Relaxed structures from a DFT study of the asymmetric 43.2° grain boundary (5 -8 4)/(-10 -2 1) (Σ35) in L12 Ni3Si

They can include metastable forms and reference structures, such as a clean host or a free molecule. Learned potentials proposed many of the starting structures, and made any amorphous part.

A form of the boundary (291 Ni and 97 Si atoms), relaxed in r2SCAN:
388
Lattice="7.746 0 0.0073 0 15.8746 0.0047 3.2661 4.1134 33.2873" pbc="T T T"
Ni 0 7.937 0
Si 5.417 1.886 0.169
Ni 1.543 9.835 0.155
Ni 6.963 3.751 0.306
Ni 3.1 11.72 0.347
Si 0.775 5.669 0.496
Ni 4.65 13.613 0.506
Ni 2.34 7.565 0.649
Ni 6.195 15.5 0.671
Si 3.872 9.449 0.839
Ni 7.759 1.508 0.862
Ni 1.55 3.403 1.007
Ni 5.432 11.349 1.013
Ni 3.111 5.285 1.193
Si 6.967 13.227 1.195
Ni 0.77 15.091 1.342
Ni 4.651 7.163 1.38
Si 2.323 1.131 1.521
Ni 6.194 9.074 1.519
Ni 3.879 3.01 1.683
Ni 7.744 10.954 1.708
Si 5.424 4.912 1.863
Ni 1.558 12.849 1.906
Ni 6.978 6.83 2.046
Ni 3.103 14.739 2.034
Ni 4.645 0.744 2.211
Si 0.765 8.688 2.199
Ni 6.199 2.635 2.382
Ni 2.314 10.574 2.366
Ni 7.717 4.549 2.48
Si 3.873 12.477 2.516
Ni 1.547 6.437 2.667
Ni 5.428 14.355 2.698
Si 6.976 0.373 2.835
Ni 3.08 8.317 2.845
Ni 4.648 10.214 3.011
Ni 0.793 2.321 3.055
Si 2.333 4.151 3.201
Ni 6.213 12.085 3.243
Ni 3.85 6.048 3.44
Ni 7.749 13.984 3.411
Si 5.431 7.924 3.549
Ni 1.54 15.885 3.51
Ni 3.086 1.877 3.724
Ni 6.945 9.779 3.736
Ni 4.627 3.78 3.872
Si 0.78 11.706 3.889
Ni 6.203 5.685 4.052
Ni 2.346 13.672 4.106
Ni 7.788 7.527 4.302
Si 3.866 15.506 4.304
Ni 5.38 1.484 4.423
Ni 1.528 9.457 4.408
Ni 3.138 11.351 4.541
Si 6.989 3.398 4.554
Ni 0.827 5.227 4.63
Ni 4.621 13.26 4.718
Si 2.324 7.173 4.858
Ni 6.163 15.151 4.89
Ni 7.732 1.126 4.986
Ni 3.9 9.042 4.986
Si 5.396 10.987 5.236
Ni 1.625 2.976 5.351
Ni 3.093 4.849 5.53
Ni 6.967 12.862 5.466
Si 0.774 14.717 5.581
Ni 4.653 6.785 5.667
Ni 2.286 16.526 5.746
Ni 6.188 8.601 5.809
Si 3.932 2.59 5.857
Ni 7.596 10.613 5.915
Ni 5.45 4.521 6.018
Ni 1.565 12.436 6.007
Si 6.952 6.451 6.333
Si 2.286 10.232 6.447
Ni 2.957 14.376 6.548
Ni 6.208 2.255 6.56
Ni 7.766 4.251 6.644
Ni 0.719 8.463 6.565
Si 5.502 13.979 6.722
Ni 1.465 6.172 6.772
Ni 3.914 12.204 6.799
Ni 4.61 16.244 6.762
Ni 3.042 8.032 6.987
Si 8.394 1.85 7.1
Ni 4.676 9.864 7.122
Ni 7.054 15.866 7.057
Si 3.911 5.634 7.542
Ni 7.954 13.617 7.645
Ni 2.787 1.851 7.742
Ni 6.145 11.802 7.736
Ni 4.601 3.442 7.969
Si 6.843 9.434 7.993
Ni 8.521 11.331 7.966
Ni 2.014 4.197 8.135
Ni 6.185 5.296 8.238
Ni 5.235 7.615 8.215
Ni 3.029 10.822 8.496
Si 2.358 13.143 8.485
Ni 7.226 3.129 8.585
Ni 7.709 7.183 8.55
Ni 4.506 14.203 8.62
Ni 1.544 15.694 8.605
Ni 2.402 6.675 8.876
Ni 5.978 1.188 9.113
Si 3.377 8.714 9.103
Ni 1.21 9.159 9.054
Si 6.903 14.951 9.07
Si 3.825 16.364 9.191
Ni 5.081 10.089 9.483
Si 1.138 2.089 9.585
Ni 3.247 2.91 9.843
Ni 4.424 5.484 9.909
Ni 7.246 10.783 9.876
Si 5.514 3.502 10.03
Ni 7.915 4.875 9.986
Ni 3.978 12.293 10.075
Ni 6.256 12.992 10.058
Ni 1.649 11.57 10.199
Ni 8.564 13.823 10.184
Si 6.408 6.569 10.309
Si 2.307 5.043 10.457
Ni 3.08 14.53 10.516
Ni 5.42 15.279 10.723
Ni 1.331 7.323 10.804
Ni 4.279 7.796 10.789
Ni 7.832 16.113 10.768
Ni 6.591 8.692 10.91
Ni 2.401 16.774 11.052
Ni 7.113 2.48 11.173
Ni 3.274 10.134 11.169
Ni 4.747 1.652 11.256
Si 8.688 9.569 11.328
Si 5.528 11.115 11.533
Ni 1.604 3.206 11.633
Ni 3.973 3.938 11.848
Ni 6.274 4.743 11.817
Ni 7.767 12.081 11.801
Si 2.453 12.713 11.955
Ni 4.775 13.391 12.049
Ni 3.219 6.202 12.242
Si 7.022 14.205 12.19
Ni 8.591 5.469 12.261
Ni 1.544 14.885 12.368
Ni 5.629 6.939 12.513
Si 3.929 15.64 12.588
Ni 2.466 8.449 12.721
Ni 6.352 16.463 12.713
Ni 7.866 7.742 12.782
Ni 4.801 9.211 12.823
Si 8.598 17.169 12.941
Ni 7.068 10.031 12.983
Ni 3.173 2.037 13.089
Ni 1.68 10.777 13.141
Si 5.517 2.804 13.259
Ni 3.977 11.471 13.329
Ni 7.743 3.511 13.401
Si 2.427 4.345 13.642
Ni 6.266 12.265 13.647
Ni 4.773 5.088 13.8
Ni 8.614 13.019 13.83
Ni 3.185 13.777 13.901
Si 7.074 5.831 14.005
Ni 5.51 14.552 14.072
Ni 1.751 6.624 14.169
Si 4.007 7.367 14.272
Ni 7.827 15.281 14.284
Ni 2.403 16.033 14.409
Ni 6.263 8.203 14.501
Si 8.664 8.881 14.623
Ni 4.739 16.8 14.582
Ni 3.22 9.605 14.736
Ni 7.053 17.545 14.813
Ni 1.63 2.439 14.935
Si 5.511 10.383 14.926
Ni 3.967 3.188 15.124
Ni 7.861 11.061 15.062
Ni 6.297 3.947 15.315
Si 2.414 11.868 15.262
Ni 8.626 4.703 15.425
Ni 4.69 12.655 15.434
Si 7.05 13.396 15.614
Ni 3.221 5.459 15.671
Ni 5.539 6.246 15.811
Ni 1.679 14.174 15.806
Ni 7.866 6.998 15.946
Si 3.966 14.909 15.962
Ni 6.267 15.659 16.125
Ni 2.45 7.745 16.196
Si 8.611 16.424 16.3
Ni 4.748 8.496 16.368
Ni 7.086 9.246 16.521
Ni 3.178 17.163 16.452
Si 5.522 2.062 16.642
Ni 1.649 9.999 16.642
Ni 7.865 2.835 16.831
Ni 3.958 10.752 16.762
Ni 6.295 11.502 16.915
Si 2.432 3.574 16.983
Ni 8.593 12.253 17.087
Ni 4.777 4.339 17.158
Si 7.077 5.089 17.321
Ni 3.177 13 17.337
Ni 9.364 5.823 17.477
Ni 5.505 13.752 17.472
Ni 7.823 14.539 17.612
Si 3.993 6.602 17.669
Ni 6.354 7.343 17.849
Ni 2.418 15.295 17.858
Si 8.63 8.13 18.021
Ni 4.746 16.051 17.968
Ni 3.183 8.937 18.221
Ni 7.076 16.81 18.159
Ni 9.414 17.559 18.348
Si 5.532 9.615 18.357
Ni 3.991 2.453 18.47
Ni 7.824 10.393 18.547
Ni 6.304 3.198 18.701
Si 2.38 11.117 18.66
Ni 4.781 11.795 18.782
Ni 8.64 3.965 18.874
Ni 3.217 4.717 18.999
Si 7.036 12.631 19.011
Ni 9.293 13.373 19.114
Ni 5.534 5.446 19.211
Si 3.969 14.166 19.278
Ni 7.858 6.22 19.382
Ni 2.429 6.979 19.453
Ni 6.27 14.91 19.483
Ni 4.777 7.733 19.636
Si 8.617 15.653 19.641
Ni 3.301 16.487 19.882
Ni 7.066 8.526 19.954
Si 5.526 17.194 20.024
Ni 9.364 9.221 20.142
Ni 7.871 17.961 20.194
Si 2.446 2.829 20.342
Ni 3.975 9.967 20.3
Ni 6.242 10.786 20.46
Ni 3.178 12.256 20.501
Ni 4.692 3.535 20.57
Ni 8.577 11.549 20.562
Si 7.114 4.358 20.695
Ni 5.415 13.059 20.77
Ni 9.499 5.113 20.915
Ni 7.824 13.796 21.041
Ni 2.452 14.528 21.022
Si 4.021 5.793 21.093
Ni 6.268 6.606 21.234
Si 8.59 7.285 21.328
Ni 7.071 16.06 21.435
Ni 3.276 7.917 21.482
Ni 4.77 15.254 21.466
Si 5.515 8.883 21.75
Ni 9.44 16.792 21.65
Si 2.355 10.429 21.955
Ni 6.297 18.346 22.027
Ni 7.769 9.864 22.114
Ni 3.931 17.517 22.11
Ni 8.643 3.224 22.231
Ni 4.453 11.306 22.373
Ni 3.211 3.885 22.515
Ni 6.765 12.202 22.494
Ni 9.712 12.675 22.479
Ni 5.623 4.719 22.56
Ni 7.963 5.468 22.767
Si 8.736 14.955 22.826
Si 4.635 13.428 22.974
Ni 2.48 6.174 23.099
Ni 9.394 8.428 23.084
Ni 4.787 7.006 23.225
Ni 7.066 7.705 23.208
Ni 3.128 15.123 23.297
Si 5.529 16.496 23.253
Ni 3.797 9.215 23.407
Ni 6.62 14.514 23.374
Ni 7.797 17.088 23.44
Si 9.906 17.909 23.698
Ni 5.963 9.909 23.8
Si 7.218 3.634 24.092
Si 4.14 5.047 24.213
Ni 9.834 10.839 24.23
Si 7.667 11.283 24.18
Ni 5.066 18.81 24.17
Ni 8.642 13.323 24.407
Ni 9.5 4.304 24.679
Ni 6.537 5.795 24.663
Ni 3.335 12.815 24.733
Ni 3.818 16.868 24.698
Si 8.686 6.854 24.798
Ni 8.014 9.176 24.787
Ni 4.858 14.701 25.045
Ni 5.808 12.383 25.068
Ni 9.029 15.801 25.148
Ni 2.522 8.667 25.317
Si 4.201 10.564 25.29
Ni 6.443 16.556 25.314
Ni 4.899 8.196 25.547
Ni 8.256 18.146 25.541
Ni 3.09 6.38 25.638
Si 7.132 14.364 25.741
Ni 3.989 4.132 26.226
Ni 6.367 10.134 26.161
Si 2.65 18.148 26.183
Ni 8.001 11.965 26.296
Ni 6.433 3.754 26.521
Ni 7.13 7.794 26.484
Ni 9.579 13.826 26.511
Si 5.541 6.019 26.561
Ni 3.277 15.747 26.639
Ni 8.086 5.621 26.735
Ni 10.325 11.535 26.718
Ni 4.835 17.743 26.723
Si 8.758 9.766 26.836
Si 4.092 13.547 26.95
Ni 9.479 7.561 27.276
Ni 5.594 15.477 27.265
Ni 3.448 9.384 27.368
Si 7.112 17.408 27.426
Ni 8.757 3.472 27.537
Ni 4.855 11.397 27.474
Ni 6.391 13.213 27.616
Si 10.269 5.281 27.702
Ni 4.076 7.136 27.817
Ni 7.951 15.149 27.753
Ni 9.418 17.022 27.932
Si 5.648 9.011 28.047
Ni 7.143 10.956 28.297
Ni 3.311 18.872 28.297
Ni 4.88 4.846 28.393
Si 8.72 12.824 28.425
Ni 6.422 6.738 28.565
Ni 7.905 8.647 28.742
Ni 10.216 14.771 28.653
Si 4.054 16.6 28.729
Ni 9.515 10.541 28.875
Ni 5.664 18.514 28.86
Si 7.177 4.492 28.979
Ni 3.255 12.471 28.981
Ni 8.698 6.326 29.177
Ni 4.84 14.312 29.231
Si 10.263 8.292 29.394
Ni 6.416 16.218 29.411
Ni 4.098 10.219 29.547
Ni 7.958 18.121 29.559
Si 5.613 12.074 29.734
Ni 9.503 4.113 29.773
Ni 7.194 13.95 29.843
Ni 3.294 6.014 29.872
Ni 4.83 7.913 30.04
Si 8.71 15.847 30.082
Ni 10.25 17.677 30.228
Ni 6.395 9.784 30.272
Ni 7.963 11.681 30.438
Si 4.068 19.625 30.448
Ni 5.616 5.643 30.585
Ni 9.497 13.561 30.616
Si 7.171 7.521 30.767
Ni 3.327 15.449 30.803
Ni 8.73 9.424 30.917
Ni 4.845 17.363 30.901
Si 10.279 11.31 31.084
Ni 6.398 19.254 31.072
Ni 7.94 5.259 31.249
Ni 4.066 13.168 31.237
Ni 9.486 7.149 31.377
Si 5.619 15.086 31.42
Ni 3.3 9.043 31.575
Ni 7.165 16.987 31.6
Ni 4.849 10.923 31.764
Si 8.72 18.867 31.762
Ni 10.273 4.907 31.941
Ni 6.392 12.835 31.903
Si 4.076 6.771 32.088
Ni 7.932 14.712 32.09
Ni 5.611 8.649 32.27
Ni 9.494 16.595 32.276
Si 7.171 10.549 32.444
Ni 3.285 18.49 32.421
Ni 4.848 4.498 32.612
Ni 8.704 12.433 32.634
Ni 6.393 6.385 32.777
Si 10.268 14.328 32.787
Ni 7.943 8.278 32.936
Ni 4.08 16.247 32.977
Ni 9.5 10.163 33.128
Si 5.627 18.111 33.114
Ni 7.139 4.113 33.287

A form of the boundary (291 Ni and 97 Si atoms), relaxed in r2SCAN:
388
Lattice="7.746 0 0.0007 0 15.8746 -0.0106 2.9975 4.1918 33.2967" pbc="T T T"
Ni 3.873 0 0
Ni 0 7.937 0
Ni 1.543 9.836 0.149
Si 5.417 1.888 0.176
Ni 6.965 3.752 0.317
Ni 3.098 11.72 0.342
Si 0.776 5.67 0.503
Ni 4.648 13.61 0.497
Ni 2.339 7.572 0.662
Ni 6.194 15.496 0.675
Si 3.874 9.449 0.839
Ni 7.759 1.508 0.869
Ni 1.551 3.406 1.015
Ni 5.429 11.351 1.014
Ni 3.108 5.289 1.188
Si 6.965 13.225 1.19
Ni 0.772 15.09 1.329
Ni 4.652 7.167 1.378
Si 2.321 1.132 1.518
Ni 6.192 9.076 1.506
Ni 3.881 3.024 1.695
Ni 7.745 10.958 1.696
Si 5.425 4.914 1.869
Ni 1.557 12.847 1.898
Ni 6.979 6.832 2.05
Ni 3.101 14.734 2.028
Ni 4.635 0.746 2.204
Si 0.773 8.687 2.196
Ni 6.198 2.637 2.389
Ni 2.319 10.568 2.36
Ni 7.718 4.552 2.494
Si 3.87 12.475 2.516
Ni 1.553 6.43 2.676
Ni 5.417 14.352 2.698
Si 6.97 0.373 2.833
Ni 3.095 8.313 2.864
Ni 4.655 10.209 3.017
Ni 0.786 2.326 3.062
Si 2.334 4.154 3.218
Ni 6.21 12.085 3.24
Ni 3.854 6.03 3.427
Ni 7.745 13.991 3.393
Si 5.433 7.925 3.55
Ni 1.537 15.887 3.494
Ni 3.075 1.889 3.719
Ni 6.963 9.78 3.708
Ni 4.646 3.778 3.9
Si 0.784 11.71 3.88
Ni 6.206 5.689 4.067
Ni 2.334 13.67 4.102
Ni 7.808 7.524 4.289
Si 3.857 15.503 4.299
Ni 5.368 1.468 4.407
Ni 1.544 9.461 4.404
Ni 3.142 11.357 4.536
Si 6.992 3.409 4.571
Ni 0.825 5.222 4.656
Ni 4.614 13.26 4.726
Si 2.346 7.182 4.866
Ni 6.154 15.143 4.888
Ni 7.724 1.116 4.982
Ni 3.909 9.077 5.023
Si 5.407 10.991 5.251
Ni 1.598 2.975 5.372
Ni 6.974 12.869 5.442
Ni 3.104 4.833 5.547
Ni 4.614 6.797 5.624
Si 0.756 14.72 5.576
Ni 6.208 8.617 5.746
Ni 2.271 16.517 5.723
Si 3.906 2.577 5.837
Ni 7.621 10.605 5.884
Ni 1.566 12.423 6.009
Ni 5.458 4.556 6.064
Si 6.965 6.438 6.333
Ni 6.185 2.26 6.516
Ni 0.771 8.434 6.524
Si 2.327 10.216 6.466
Ni 2.938 14.364 6.529
Ni 7.756 4.272 6.708
Si 5.494 13.971 6.738
Ni 4.583 16.24 6.729
Ni 1.509 6.177 6.77
Ni 3.908 12.182 6.804
Ni 3.083 8.051 7.039
Si 8.352 1.851 7.109
Ni 7.013 15.873 7.059
Ni 4.772 9.851 7.203
Si 3.951 5.635 7.599
Ni 7.953 13.639 7.628
Ni 2.741 1.841 7.709
Ni 6.192 11.831 7.658
Ni 4.562 3.384 7.945
Ni 5.436 7.531 7.868
Si 6.976 9.356 7.921
Ni 0.762 11.309 7.945
Ni 2.066 4.207 8.09
Ni 6.11 5.271 8.401
Ni 2.992 10.797 8.525
Si 2.304 13.127 8.466
Ni 7.087 3.071 8.579
Ni 7.77 7.122 8.557
Ni 4.415 14.259 8.61
Ni 1.443 15.733 8.613
Ni 2.444 6.678 8.867
Ni 1.331 9.119 9.02
Ni 5.865 1.156 9.103
Si 6.797 14.916 9.057
Ni 3.82 8.658 9.219
Si 3.711 16.38 9.213
Si 5.006 10.619 9.406
Si 1.028 2.099 9.593
Ni 3.167 2.84 9.814
Ni 7.153 10.663 9.789
Si 5.375 3.677 10.014
Ni 7.959 4.731 9.978
Ni 3.786 12.402 10.12
Ni 6.126 12.976 10.062
Ni 4.57 6.088 10.212
Ni 1.52 11.564 10.174
Ni 8.46 13.826 10.18
Si 2.401 5.01 10.34
Ni 2.951 14.608 10.519
Si 6.84 6.627 10.575
Ni 5.322 15.284 10.732
Ni 1.388 7.343 10.766
Ni 7.712 16.129 10.751
Ni 5.967 8.762 10.857
Ni 6.989 2.528 11.149
Ni 2.271 16.81 11.109
Si 3.744 8.005 11.234
Ni 3.141 10.212 11.226
Ni 4.656 1.684 11.253
Si 8.472 9.565 11.284
Ni 1.524 3.258 11.612
Ni 5.41 11.144 11.553
Ni 3.906 4.011 11.773
Ni 6.193 4.778 11.839
Ni 7.659 12.039 11.786
Si 2.308 12.723 11.973
Ni 4.61 13.449 12.086
Ni 8.48 5.493 12.209
Si 6.887 14.172 12.18
Ni 3.033 6.188 12.317
Ni 1.401 14.892 12.367
Ni 5.369 6.964 12.468
Ni 7.629 7.753 12.581
Si 3.816 15.671 12.584
Ni 6.238 16.481 12.708
Ni 2.209 8.505 12.807
Si 8.47 17.21 12.922
Ni 4.602 9.242 12.987
Ni 6.927 10.011 13.033
Ni 3.077 2.117 13.086
Ni 1.518 10.798 13.152
Si 5.404 2.823 13.259
Ni 7.637 3.539 13.392
Ni 3.816 11.519 13.393
Ni 6.147 12.305 13.641
Si 2.276 4.337 13.663
Ni 4.639 5.08 13.802
Ni 8.48 13.043 13.826
Ni 3.047 13.819 13.932
Si 6.926 5.863 13.988
Ni 5.384 14.584 14.088
Ni 1.497 6.662 14.169
Si 3.826 7.378 14.324
Ni 7.696 15.311 14.281
Ni 2.273 16.082 14.381
Ni 6.159 8.146 14.484
Si 8.443 8.893 14.646
Ni 4.61 16.83 14.581
Ni 3.017 9.649 14.791
Ni 6.924 17.571 14.812
Ni 1.492 2.461 14.942
Si 5.379 10.413 14.937
Ni 3.829 3.208 15.145
Ni 7.71 11.109 15.084
Ni 6.158 3.963 15.316
Si 2.278 11.903 15.269
Ni 8.467 4.724 15.434
Ni 4.584 12.676 15.444
Ni 3.052 5.483 15.646
Si 6.918 13.428 15.623
Ni 5.374 6.247 15.822
Ni 1.524 14.226 15.807
Ni 7.698 6.997 16.005
Si 3.831 14.947 15.959
Ni 6.137 15.688 16.136
Ni 2.28 7.752 16.202
Ni 4.592 8.513 16.336
Si 8.469 16.448 16.304
Ni 6.916 9.267 16.508
Ni 3.029 17.183 16.456
Ni 1.5 10.022 16.65
Si 5.373 17.959 16.639
Ni 7.717 2.862 16.844
Ni 3.83 10.777 16.791
Si 2.278 3.596 16.995
Ni 6.154 11.531 16.964
Ni 8.467 12.293 17.097
Ni 4.61 4.356 17.164
Si 6.915 5.097 17.341
Ni 3.048 13.047 17.294
Ni 9.222 5.818 17.492
Ni 5.372 13.797 17.477
Si 3.829 6.617 17.676
Ni 7.694 14.561 17.653
Ni 6.162 7.368 17.855
Ni 2.28 15.321 17.865
Si 8.468 8.141 18.03
Ni 4.588 16.082 17.983
Ni 3.037 8.935 18.215
Ni 6.917 16.837 18.154
Si 5.367 9.631 18.362
Ni 9.254 17.583 18.357
Ni 3.823 2.473 18.487
Ni 7.729 10.395 18.508
Ni 6.136 3.214 18.718
Si 2.303 11.151 18.653
Ni 4.587 11.899 18.816
Ni 8.473 3.962 18.918
Ni 3.05 4.733 19.018
Si 6.921 12.667 18.976
Ni 9.249 13.382 19.13
Ni 5.363 5.461 19.211
Si 3.82 14.181 19.311
Ni 7.699 6.225 19.367
Ni 2.266 7.002 19.473
Ni 6.108 14.964 19.497
Si 8.47 15.707 19.636
Ni 4.599 7.739 19.658
Ni 6.93 8.526 19.906
Ni 3.109 16.505 19.908
Si 5.342 17.222 20.04
Ni 9.228 9.246 20.147
Ni 7.669 17.927 20.213
Ni 3.82 10.034 20.266
Ni 6.144 10.803 20.312
Si 2.277 2.834 20.378
Ni 8.538 11.539 20.492
Ni 4.508 3.563 20.591
Si 6.931 4.373 20.715
Ni 3.117 12.292 20.718
Ni 5.377 13.08 20.831
Ni 9.345 5.152 20.932
Ni 7.713 13.856 20.982
Si 3.86 5.873 21.119
Ni 2.266 14.551 21.091
Ni 6.137 6.595 21.213
Si 8.438 7.321 21.327
Ni 3.087 8.005 21.513
Ni 4.553 15.267 21.46
Ni 6.841 16.034 21.526
Ni 5.336 8.9 21.746
Ni 9.222 16.787 21.687
Si 2.275 10.479 22.015
Ni 6.09 18.36 22.047
Ni 7.606 9.832 22.073
Si 7.002 12.039 22.065
Ni 8.475 3.234 22.19
Ni 3.757 17.516 22.15
Ni 4.779 11.282 22.442
Ni 3.035 3.915 22.548
Ni 9.359 12.701 22.533
Ni 5.424 4.76 22.567
Si 3.906 13.417 22.724
Ni 7.795 5.436 22.78
Si 8.345 15.035 22.959
Ni 2.286 6.218 23.119
Ni 9.227 8.48 23.125
Ni 6.176 13.956 23.087
Ni 4.62 7.068 23.237
Ni 6.96 7.642 23.18
Ni 2.787 15.313 23.321
Si 5.371 16.367 23.285
Ni 3.593 9.381 23.51
Ni 7.579 17.204 23.485
Si 9.718 17.945 23.706
Si 5.74 9.425 23.893
Si 7.035 3.664 24.086
Ni 6.926 11.386 24.08
Si 3.949 5.128 24.243
Ni 4.881 18.889 24.197
Ni 9.415 10.926 24.279
Ni 8.303 13.366 24.433
Ni 9.303 4.312 24.686
Ni 6.332 5.785 24.689
Ni 2.976 12.923 24.742
Ni 3.659 16.973 24.72
Si 8.442 6.917 24.833
Ni 7.755 9.247 24.774
Ni 4.636 14.774 24.898
Ni 8.681 15.838 25.209
Ni 9.984 8.735 25.354
Si 3.77 10.689 25.378
Ni 5.31 12.513 25.431
Ni 6.184 16.661 25.354
Ni 4.554 8.213 25.641
Ni 8.006 18.204 25.59
Ni 2.793 6.405 25.672
Si 6.795 14.41 25.7
Ni 5.975 10.194 26.097
Ni 3.733 4.171 26.24
Si 2.395 18.193 26.191
Ni 7.663 11.993 26.26
Ni 6.838 7.862 26.495
Ni 9.237 13.867 26.529
Ni 6.163 3.804 26.571
Si 5.252 6.073 26.561
Ni 2.99 15.773 26.592
Ni 7.808 5.68 26.77
Si 8.42 9.828 26.833
Ni 9.975 11.611 26.775
Ni 4.562 17.784 26.783
Si 3.781 13.607 26.966
Ni 5.289 15.488 27.235
Ni 9.18 7.621 27.29
Ni 3.125 9.439 27.416
Si 6.84 17.467 27.462
Ni 8.475 3.527 27.576
Ni 4.538 11.427 27.553
Si 9.99 5.325 27.724
Ni 6.132 13.247 27.675
Ni 7.642 15.212 27.752
Ni 3.772 7.175 27.857
Ni 9.148 17.069 27.927
Si 5.339 9.053 28.049
Ni 6.837 10.968 28.276
Ni 3.023 18.929 28.317
Ni 4.592 4.901 28.411
Si 8.401 12.862 28.433
Ni 6.132 6.784 28.573
Ni 9.922 14.822 28.643
Si 3.754 16.635 28.729
Ni 7.605 8.687 28.763
Ni 9.202 10.583 28.895
Ni 5.378 18.577 28.892
Si 6.89 4.542 29
Ni 2.938 12.52 29.01
Ni 8.412 6.374 29.197
Ni 4.54 14.356 29.232
Si 9.962 8.334 29.419
Ni 6.1 16.267 29.399
Ni 3.783 10.265 29.591
Ni 7.672 18.155 29.58
Si 5.313 12.119 29.75
Ni 9.209 4.157 29.805
Ni 3.001 6.054 29.906
Ni 6.893 14.015 29.872
Ni 4.536 7.959 30.059
Si 8.412 15.89 30.081
Ni 9.96 17.718 30.237
Ni 6.091 9.835 30.282
Ni 7.651 11.731 30.435
Si 3.776 19.671 30.466
Ni 5.329 5.692 30.601
Ni 9.193 13.614 30.623
Si 6.876 7.569 30.783
Ni 3.029 15.492 30.806
Ni 8.427 9.476 30.94
Ni 4.549 17.407 30.91
Si 9.974 11.357 31.103
Ni 6.111 19.298 31.095
Ni 3.768 13.212 31.249
Ni 7.645 5.311 31.271
Ni 9.189 7.198 31.402
Si 5.321 15.13 31.43
Ni 3.001 9.087 31.603
Ni 6.865 17.021 31.604
Ni 4.555 10.969 31.793
Si 8.425 18.912 31.781
Ni 6.095 12.878 31.921
Ni 9.974 4.955 31.97
Si 3.781 6.819 32.109
Ni 7.638 14.755 32.111
Ni 5.317 8.694 32.285
Ni 9.196 16.639 32.284
Ni 2.987 18.536 32.43
Si 6.872 10.595 32.461
Ni 4.552 4.548 32.624
Ni 8.407 12.473 32.637
Ni 6.098 6.434 32.802
Si 9.97 14.374 32.796
Ni 7.648 8.325 32.957
Ni 3.781 16.293 32.982
Si 5.329 18.156 33.124
Ni 9.203 10.208 33.15
